Relaxed crystal structures

RbYO2 (R-3m), relaxed in HSE06:
{"group": "R-3m", "cell": {"a": 3.48, "c": 19.511}, "sites": [["Rb", "3a", 0, 0, 0], ["Y", "3b", 0, 0, 0.5], ["O", "6c", 0, 0, 0.2249]]}

RbClO4 (F-43m), relaxed in HSE06:
{"group": "F-43m", "cell": {"a": 7.756}, "sites": [["Rb", "4a", 0, 0, 0], ["Cl", "4b", 0.5, 0.5, 0.5], ["O", "16e", 0.6072, 0.6072, 0.6072]]}

RbLiSO4 (I-4), relaxed in HSE06:
{"group": "I-4", "cell": {"a": 5.527, "c": 7.783}, "sites": [["S", "2a", 0, 0, 0], ["Li", "2c", 0, 0.5, 0.25], ["Rb", "2d", 0, 0.5, 0.75], ["O", "8g", 0.0456, 0.2133, 0.1087]]}

RbHSO4 (P1), relaxed in HSE06:
{"group": "P1", "cell": {"a": 4.511, "b": 5.366, "c": 5.495, "alpha": 74.49, "beta": 66.37, "gamma": 66.4}, "sites": [["Rb", "1a", 0.5, 0.5, 0.5], ["S", "1a", 0.03, -0.0054, -0.0088], ["O", "1a", 0.1392, 0.2109, 0.0507], ["O", "1a", 0.6883, 0.0189, 0.1899], ["O", "1a", 0.0202, 0.0821, 0.7206], ["O", "1a", 0.2816, 0.729, 0.0268], ["H", "1a", 0.3518, 0.1255, 0.1017]]}

RbH2PO4 (P1), relaxed in HSE06:
{"group": "P1", "cell": {"a": 4.67, "b": 4.65, "c": 5.568, "alpha": 101.14, "beta": 84.37, "gamma": 88.83}, "sites": [["Rb", "1a", 0.5, 0.5, 0.5], ["P", "1a", -0.1333, -0.0609, 0.0017], ["O", "1a", 0.0947, 0.0959, 0.1669], ["O", "1a", 0.6011, 0.8973, 0.1672], ["O", "1a", 0.7843, 0.1643, 0.8386], ["O", "1a", -0.0063, 0.6621, 0.8348], ["H", "1a", 0.2957, 0.001, 0.144], ["H", "1a", -0.1177, 0.3582, 0.8577]]}

RbCO2Cl (C2/m), relaxed in HSE06:
{"group": "C2/m", "cell": {"a": 6.455, "b": 6.541, "c": 6.835, "beta": 105.7}, "sites": [["Cl", "2a", 0, 0, 0], ["Rb", "2b", 0, 0.5, 0], ["C", "2c", 0, 0, 0.5], ["O", "4i", 0.8143, 0, 0.4433]]}

RbH2PO3 (P1), relaxed in HSE06:
{"group": "P1", "cell": {"a": 4.542, "b": 4.804, "c": 6.165, "alpha": 71.63, "beta": 66.26, "gamma": 62.04}, "sites": [["Rb", "1a", 0.5, 0.5, 0.5], ["P", "1a", 0.0221, 1.0419, 0.9841], ["O", "1a", 0.1289, 0.2739, 0.0426], ["O", "1a", 0.6752, 0.0505, 0.166], ["O", "1a", 0.0453, 0.1128, 0.7246], ["H", "1a", 0.2818, 0.7406, 0.031], ["H", "1a", 0.3543, 0.1757, 0.0876]]}

RbH2PO2 (Imm2), relaxed in HSE06:
{"group": "Imm2", "cell": {"a": 4.343, "b": 6.331, "c": 7.391}, "sites": [["Rb", "2a", 0, 0, 0.486], ["P", "2a", 0, 0, 0.0012], ["O", "4d", 0, 0.2049, 0.1041], ["H", "4c", 0.2528, 0, 0.8795]]}
